Relaxed structures from a DFT study of a Si dangling bond (backed by three Si) near the interface of Al-doped HfO2/SiO2 on Si(001)

They can include metastable forms and reference structures, such as a clean host or a free molecule. Learned potentials proposed many of the starting structures, and made any amorphous part.

A periodic cell (Al8H7Hf60O260Si244, net moment 1 μB), relaxed in HSE06:
579
Lattice="10.8885 10.8885 0 -10.8885 10.8885 0 1.0586 -0.7859 38.2747" pbc="T T T"
O 0.199 5.351 -0.002
O -2.556 8.015 -0.004
O 0.2 16.239 -0.003
O -7.891 13.688 0.152
O 2.998 13.688 0.153
Si -1.471 9.184 0.293
Si -1.471 20.072 0.292
Si -8.902 12.441 0.412
Si 1.987 12.441 0.412
Si -0.914 4.241 0.485
Si 1.24 6.488 0.542
Si -0.914 15.13 0.485
Si 1.24 17.377 0.541
Si -3.616 6.92 0.566
Si -4.41 11.644 0.58
Si 6.479 11.644 0.579
Si -3.616 17.808 0.564
Si -6.06 9.927 0.664
Si 4.828 9.928 0.663
Si -6.765 14.732 0.673
Si 4.124 14.732 0.673
Si 0.253 2.603 1.685
Si 0.122 8.129 1.747
Si -2.548 10.768 1.706
Si 8.34 10.768 1.705
Si 0.253 13.492 1.685
Si 0.122 19.018 1.746
Si -5.18 8.119 1.842
Si 5.708 8.118 1.841
Si -7.875 10.848 1.803
Si 3.014 10.848 1.803
Si -2.459 5.362 1.855
Si 2.892 5.42 1.855
Si -5.224 13.464 1.861
Si 5.665 13.464 1.861
Si -2.459 16.25 1.853
Si 2.892 16.309 1.855
Si -1.15 1.267 3.033
Si -1.15 12.156 3.033
Si -3.848 3.985 3.143
Si -9.32 9.468 3.06
Si 1.569 9.468 3.06
Si -3.848 14.874 3.142
Si 1.559 3.974 3.158
Si -6.597 6.776 3.152
Si -1.154 6.766 3.209
Si 4.292 6.777 3.152
Si -3.81 9.43 3.217
Si 7.078 9.43 3.215
Si 1.559 14.863 3.157
Si -1.155 17.655 3.208
Si -6.606 12.186 3.264
Si 4.283 12.185 3.264
Si -10.674 10.824 4.439
Si 0.215 10.824 4.439
Si -2.473 2.631 4.469
Si -5.226 5.375 4.478
Si 0.22 5.367 4.509
Si -7.971 8.132 4.484
Si 2.918 8.132 4.483
Si -5.209 10.804 4.543
Si 5.68 10.803 4.542
Si -2.473 13.52 4.468
Si -5.225 16.265 4.477
Si 0.219 16.255 4.508
Si -2.496 8.087 4.59
Si -7.972 13.558 4.564
Si 2.916 13.557 4.563
Si -2.497 18.975 4.589
Si 1.586 6.741 5.843
Si 1.584 17.63 5.842
Si 1.547 1.286 5.865
Si -1.15 4.01 5.858
Si 4.307 4.038 5.86
Si -3.887 6.72 5.89
Si 7.002 6.72 5.89
Si -6.605 9.461 5.876
Si -1.115 9.476 5.856
Si 4.284 9.46 5.877
Si -3.845 12.191 5.853
Si 1.547 12.174 5.865
Si 7.043 12.189 5.853
Si -1.15 14.899 5.858
Si 4.307 14.925 5.86
Si -1.116 20.364 5.856
Si 0.205 2.657 7.228
Si -2.511 5.363 7.236
Si 2.954 5.401 7.205
Si -5.25 8.094 7.235
Si 0.223 8.097 7.206
Si 5.639 8.095 7.236
Si -7.966 10.829 7.232
Si -2.489 10.83 7.199
Si 2.924 10.828 7.232
Si 8.399 10.83 7.201
Si 0.205 13.546 7.227
Si -5.221 13.556 7.204
Si 5.667 13.553 7.203
Si -2.511 16.252 7.236
Si 2.952 16.288 7.204
Si 0.221 18.986 7.206
Si -3.865 9.484 8.55
Si -1.157 1.291 8.576
Si -3.881 4.008 8.586
Si 1.594 4.037 8.55
Si -6.607 6.738 8.593
Si 4.285 6.738 8.596
Si -1.145 6.753 8.579
Si -9.333 9.454 8.574
Si 1.559 9.453 8.576
Si 7.024 9.484 8.554
Si -6.585 12.204 8.572
Si -1.157 12.179 8.575
Si 4.304 12.201 8.574
Si -3.881 14.9 8.588
Si 1.592 14.925 8.551
Si -1.146 17.642 8.582
Si 0.186 -0.08 9.932
Si -2.526 2.632 9.927
Si 2.938 2.682 9.926
Si -5.239 5.378 9.938
Si 0.249 5.397 9.919
Si 5.654 5.382 9.945
Si -7.976 8.105 9.927
Si -2.521 8.134 9.923
Si 2.918 8.106 9.931
Si 8.367 8.134 9.928
Si -5.207 10.847 9.928
Si 0.186 10.808 9.93
Si 5.681 10.845 9.934
Si -2.526 13.522 9.926
Si 2.936 13.568 9.925
Si 0.247 16.283 9.922
Si 1.563 1.293 11.239
Si -1.128 4 11.203
Si -6.6 9.476 11.229
Si 4.295 9.473 11.241
Si 1.562 12.178 11.238
Si -1.129 14.886 11.208
Si 4.3 4.025 11.313
Si -3.897 6.783 11.261
Si 1.579 6.767 11.326
Si 6.996 6.786 11.274
Si -1.191 9.49 11.329
Si 9.697 9.491 11.333
Si -3.856 12.186 11.344
Si 7.032 12.185 11.349
Si 4.298 14.911 11.31
Si 1.577 17.654 11.326
Si -2.465 5.401 12.496
Si -2.463 16.291 12.509
Si 0.175 2.618 12.584
Si -5.296 8.133 12.626
Si 2.954 10.848 12.574
Si -7.931 10.851 12.573
Si 0.174 13.501 12.584
Si 2.97 5.412 12.675
Si 0.186 8.138 12.667
Si 5.606 8.131 12.652
Si -5.22 13.562 12.685
Si 5.666 13.564 12.685
Si 2.969 16.297 12.672
Si 0.188 19.029 12.669
Si -2.535 10.826 12.768
Si 8.358 10.828 12.775
Si 1.557 3.997 13.871
Si -3.831 4.136 13.904
Si 1.557 14.881 13.869
Si -3.83 15.019 13.908
Si -1.192 6.736 13.953
Si -9.3 9.524 13.951
Si 1.586 9.52 13.954
Si -6.592 12.172 14.003
Si 4.292 12.172 13.999
Si -1.181 17.628 13.965
Si -1.148 1.332 14.107
Si -6.581 6.761 14.089
Si 4.306 6.759 14.102
Si -3.977 9.454 14.067
Si 6.924 9.466 14.096
Si -1.15 12.214 14.105
Si -3.002 7.631 15.144
Si 7.873 7.605 15.114
Si 2.747 2.524 15.228
Si 0.003 5.127 15.18
Si -4.663 5.905 15.204
Si 6.221 5.892 15.212
Si 2.745 13.409 15.228
Si 0.008 16.008 15.185
Si 0.594 0.261 15.325
Si -2.301 3.046 15.279
Si -7.85 8.323 15.339
Si 3.037 8.325 15.347
Si 0.59 11.146 15.327
Si -2.3 13.928 15.278
Si -5.623 10.539 15.42
Si 5.259 10.549 15.425
O -1.122 4.083 15.732
O -1.121 14.966 15.731
O 1.65 1.423 15.757
O -6.735 9.409 15.827
O 4.153 9.412 15.829
O 1.647 12.309 15.757
H 3.36 3.186 16.404
H 3.357 14.071 16.405
O 0.811 5.646 16.485
H -2.648 7.957 16.542
O 0.816 16.518 16.494
O 2.263 7.798 16.69
O -3.091 13.561 16.658
O 7.794 13.571 16.659
O 2.266 18.675 16.678
O -4.773 5.433 16.771
O 6.106 5.409 16.773
O 0.258 10.453 16.771
O 11.151 10.453 16.766
O -5.201 11.171 16.848
O 5.668 11.195 16.851
Si 1.18 17.755 17.447
Si 1.176 6.872 17.451
O -1.195 1.43 17.82
O -0.192 7.646 17.806
O -1.189 12.322 17.832
O -0.188 18.535 17.79
Si -0.388 10.974 18.146
Si 10.499 10.974 18.138
Si -2.604 13.033 18.104
Si 8.283 13.035 18.102
O 4.016 5.142 18.233
O 4.024 16.036 18.23
Si -5.315 5.591 18.27
Si 5.564 5.587 18.269
Si -4.896 11.002 18.433
Si 5.984 11.012 18.432
O -4.375 9.508 18.712
O 6.504 9.515 18.694
O -1.376 9.816 18.671
O 9.511 9.815 18.659
O -3.687 12.036 18.71
O 7.197 12.043 18.709
O 1.763 6.307 18.838
O -5.182 7.094 18.819
O 5.693 7.097 18.802
O 1.77 17.2 18.837
O 8.259 7.578 18.894
Si -1.16 19.123 18.928
O -2.615 7.579 18.97
Si -1.149 8.239 18.955
O -2.363 3.284 19.222
O -2.372 14.177 19.22
O 0.65 0.412 19.348
O -4.558 15.529 19.314
O 6.34 15.52 19.304
Si 2.899 5.302 19.378
Si -4.089 8.108 19.432
Si 6.798 8.109 19.399
O 0.654 11.296 19.356
O -6.103 11.357 19.43
O 4.781 11.364 19.434
Si 2.906 16.194 19.375
O 2.249 3.847 19.71
O 2.257 14.738 19.707
Si -3.34 4.105 20.206
Si -3.345 14.997 20.207
O -0.46 8.085 20.405
O -0.494 18.962 20.391
O 3.562 5.913 20.721
O 3.569 16.801 20.72
O -2.42 5.316 20.801
O -2.424 16.209 20.798
Si 0.234 0.753 20.876
Si 0.237 11.645 20.882
O 9.495 11.867 20.95
O -4.152 8.176 21.043
O 6.765 8.173 21.012
O -1.392 11.868 20.955
Si 2.231 3.102 21.141
Si 2.233 13.994 21.14
O 0.926 2.138 21.34
O -4.073 11.098 21.32
O 6.814 11.095 21.318
O 0.925 13.034 21.337
Hf -6.064 11.61 21.4
Hf 4.826 11.613 21.403
O -7.342 13.145 21.44
O 3.545 13.146 21.446
O -3.987 14.142 21.439
O 6.902 14.14 21.438
Si 8.277 11.346 21.849
O 0.601 21.288 21.848
O 0.606 10.411 21.864
Si -2.611 11.346 21.854
Si -1.822 5.683 22.243
O 1.873 7.906 22.194
Hf -0.035 8.582 22.221
O -7.082 10.184 22.207
O 3.814 10.182 22.209
Si -1.824 16.572 22.241
O 1.868 18.789 22.18
Hf -0.041 19.459 22.203
O 2.064 4.284 22.27
O 2.063 15.177 22.266
O -0.27 5.436 22.525
Hf 2.949 6.327 22.523
Al -3.307 8.478 22.489
Al 7.581 8.479 22.474
O -2.084 9.863 22.513
O 8.805 9.863 22.508
O -0.271 16.327 22.522
Hf 2.949 17.216 22.52
O -1.954 7.3 22.639
O -1.957 18.188 22.64
O -2.79 12.218 23.232
O 8.1 12.218 23.228
O -2.743 4.807 23.283
O -2.744 15.694 23.281
O -5.615 12.43 23.396
O 5.276 12.431 23.398
Hf -4.108 13.842 23.401
Hf 6.783 13.842 23.4
O -6.734 7.563 23.503
O 4.161 7.559 23.504
Al 0.814 4.453 23.57
Al 0.812 15.343 23.567
Hf -8.018 9.346 23.655
Hf 2.877 9.345 23.657
O -3.968 8.883 24.072
O 6.916 8.879 24.058
O 0.758 8.782 24.242
O 0.753 19.665 24.231
O 1.861 5.771 24.277
O -5.76 14.718 24.338
O 5.13 14.719 24.337
O 1.86 16.661 24.275
O -0.513 3.76 24.602
O -0.512 14.649 24.598
O 2.002 3.189 24.677
Hf -2.373 10.598 24.681
Hf 8.519 10.596 24.674
O -8.215 11.253 24.669
O 2.678 11.253 24.67
O -0.613 11.476 24.678
O 10.278 11.475 24.674
O 2.003 14.079 24.675
Hf -7.05 13.036 24.78
Hf 3.84 13.036 24.781
Hf -5.363 7.846 25.236
Hf 5.531 7.845 25.234
Hf -2.164 5.041 25.255
O -3.977 6.122 25.301
O 6.912 6.121 25.3
Hf -2.165 15.928 25.252
O -6.959 9.205 25.427
O 3.934 9.204 25.429
O -3.375 14.254 25.379
O 7.514 14.254 25.379
Hf 0.317 2.08 25.461
Hf 0.317 12.97 25.462
O -0.724 6.272 25.8
O -0.723 17.158 25.797
O 4.284 6.198 25.919
O -3.315 11.687 25.896
O 7.577 11.684 25.891
O 4.283 17.086 25.919
Hf 0.123 8.12 26.028
O -1.615 9.269 26.034
O 9.272 9.266 26.028
Hf 0.121 19.007 26.021
Hf 2.461 5.155 26.082
Hf 2.46 16.041 26.079
Hf 5.695 4.686 26.155
Hf 5.695 15.574 26.154
O -6.445 12.129 26.474
O 4.446 12.129 26.475
O 3.85 3.711 26.632
O 3.85 14.598 26.629
Hf -7.912 10.628 26.722
Hf 2.979 10.628 26.722
O 1.605 1.436 26.863
O 1.608 12.326 26.861
O 1.522 6.746 27.014
O -4.649 8.434 27.015
O 6.248 8.435 27.015
O 1.521 17.633 27.012
O 1.429 9.283 27.121
O 1.425 20.171 27.116
O -0.814 2.194 27.187
O 0.948 4.232 27.154
Hf -2.827 13.096 27.202
O -0.813 13.082 27.188
Hf 8.06 13.092 27.199
O 0.948 15.119 27.152
O -2.232 4.601 27.356
O -2.231 15.487 27.354
O -4.642 14.085 27.594
O 6.247 14.085 27.593
O -4.797 5.801 27.918
O 6.093 5.802 27.918
O -0.871 7.655 27.887
O -0.874 18.542 27.881
Hf -0.486 5.623 28.006
Hf -2.158 9.25 28.049
Hf 8.726 9.246 28.043
Hf -0.486 16.51 28.003
O -7.076 9.043 28.232
O 3.816 9.042 28.233
Hf -6.463 13.226 28.341
Hf 4.426 13.226 28.34
O -2.95 11.209 28.355
O 7.936 11.208 28.352
Hf 0.977 2.571 28.515
Hf 0.978 13.458 28.515
O -7.801 11.61 28.62
O 3.087 11.61 28.62
Hf -5.29 7.636 28.735
Hf 5.6 7.637 28.734
Hf 2.023 7.937 28.662
Hf 2.021 18.825 28.659
O 3.602 6.574 29.028
O 3.6 17.463 29.027
O 2.771 3.354 29.118
O -0.67 9.99 29.075
O 10.213 9.986 29.073
O 2.772 14.244 29.116
Hf -3.796 4.662 29.201
Hf -3.797 15.551 29.202
O -3.255 8.216 29.332
O 7.633 8.215 29.333
O -2.945 13.665 29.438
O 7.943 13.663 29.437
O -0.068 4.049 29.484
O -5.473 11.779 29.508
O 5.416 11.779 29.508
O -0.068 14.938 29.483
O 0.765 6.533 29.609
O 0.762 17.422 29.606
O 5.206 3.848 29.832
O -1.979 5.727 29.769
O 5.207 14.736 29.831
O -1.979 16.615 29.769
Hf -7.044 10.282 29.938
Hf 3.846 10.283 29.938
O -9.026 9.432 30.137
O 1.865 9.432 30.14
Hf -3.491 11.91 30.1
Hf 7.397 11.909 30.099
Hf 3.592 4.984 30.231
Hf 3.593 15.872 30.23
O 0.837 1.492 30.314
O 0.839 12.382 30.316
O -4.438 6.281 30.451
O 6.45 6.282 30.451
O -5.84 8.645 30.485
O 5.049 8.646 30.485
Al -2.809 7.065 30.736
Al 8.08 7.064 30.736
Hf 0.064 10.452 30.777
Hf 10.95 10.451 30.774
Hf 0.04 16.205 31.05
Hf 0.04 5.317 31.052
O -1.977 11.043 31.161
O 8.911 11.043 31.161
O 1.968 4.818 31.465
O 1.967 15.706 31.463
O 4.039 6.112 31.823
O -7.071 10.782 31.827
O 3.818 10.783 31.828
O -4.331 11.166 31.848
O 6.557 11.166 31.847
O 4.039 16.999 31.823
Al 1.222 2.183 31.93
Al 1.223 13.073 31.932
O -1.413 6.602 32.033
O -3.402 8.222 32
O 7.487 8.222 32.001
O -1.413 17.49 32.033
O -0.784 9.143 32.24
O 10.104 9.143 32.239
Hf -5.451 7.588 32.268
Hf 5.438 7.589 32.268
O -0.008 3.446 32.381
O -0.008 14.335 32.381
O 0.929 7.033 32.538
O 0.929 17.922 32.536
O 0.578 0.644 32.65
O 2.765 2.457 32.656
Si -5.74 10.865 32.692
Si 5.149 10.866 32.692
O 0.579 11.534 32.651
O 2.766 13.348 32.657
Hf -2.921 9.992 32.765
Hf 7.967 9.992 32.765
Si -0.506 7.679 32.905
Si -0.506 18.567 32.904
O -4.609 6.027 33.223
O 6.279 6.027 33.223
O -3.597 14.322 33.165
O 7.293 14.322 33.165
Hf 2.554 6.002 33.265
O -5.207 9.444 33.258
O 5.682 9.445 33.258
Hf 2.553 16.891 33.264
O -7.36 7.974 33.375
O 3.529 7.974 33.376
O -5.773 12.245 33.504
O 5.116 12.245 33.505
O 4.701 3.899 33.553
O -1.718 12.302 33.624
O 9.171 12.301 33.624
O 4.703 14.787 33.555
Si 3.949 2.463 33.732
Si 3.95 13.353 33.733
Si -4.69 15.426 33.77
Si 6.2 15.427 33.77
Si 0.071 3.703 34.048
Si 0.07 14.593 34.048
Si -0.195 0.926 34.054
Si -0.195 11.816 34.055
O 1.068 4.904 34.227
Si -2.583 13.601 34.233
Si 8.306 13.601 34.233
O 1.066 15.794 34.226
O -0.773 7.962 34.499
O -0.773 18.85 34.498
O -1.458 3.84 34.588
O -1.459 14.73 34.588
O 0.533 2.24 34.661
Si -7.674 8.833 34.728
Si 3.215 8.833 34.729
O -7.388 10.421 34.688
O -3.27 10.412 34.691
O 3.501 10.421 34.689
O 7.619 10.412 34.691
O 0.532 13.13 34.662
O 3.475 5.843 35.016
O 1.63 8.615 34.987
O -0.215 10.521 34.994
O 10.673 10.52 34.993
O 3.474 16.732 35.015
O 1.63 19.503 34.987
O 3.512 2.089 35.259
O -4.264 4.569 35.315
O 3.513 12.977 35.26
O -4.268 15.456 35.314
Si 0.133 8.985 35.439
O -3.385 12.928 35.448
O 7.503 12.927 35.447
Si 0.133 19.873 35.438
Si -3.801 11.401 35.859
Si 7.088 11.4 35.859
Si -6.995 11.507 35.863
Si 3.894 11.506 35.863
O -6.848 8.197 35.955
O 4.04 8.197 35.956
O -5.407 11.344 36.163
O 5.482 11.344 36.163
Si 3.91 6.62 36.34
Si 3.91 17.509 36.339
Si -4.503 4.947 36.842
Si 6.385 4.947 36.841
O -5.569 6.144 36.952
O 5.319 6.144 36.953
O -0.024 8.876 37.031
O -0.023 19.764 37.03
O -7.961 11.129 37.121
O 2.928 11.129 37.121
O -3.037 11.105 37.254
O 7.852 11.105 37.253
H -0.511 2.904 37.546
O -3.124 5.426 37.492
O 2.817 6.493 37.503
H -5.288 8.821 37.526
H 5.6 8.822 37.525
H -0.51 13.792 37.545
O -3.123 16.314 37.489
O 2.817 17.382 37.503
O -5.028 14.525 37.595
O 5.86 14.524 37.594
O -1.498 18.118 38.27
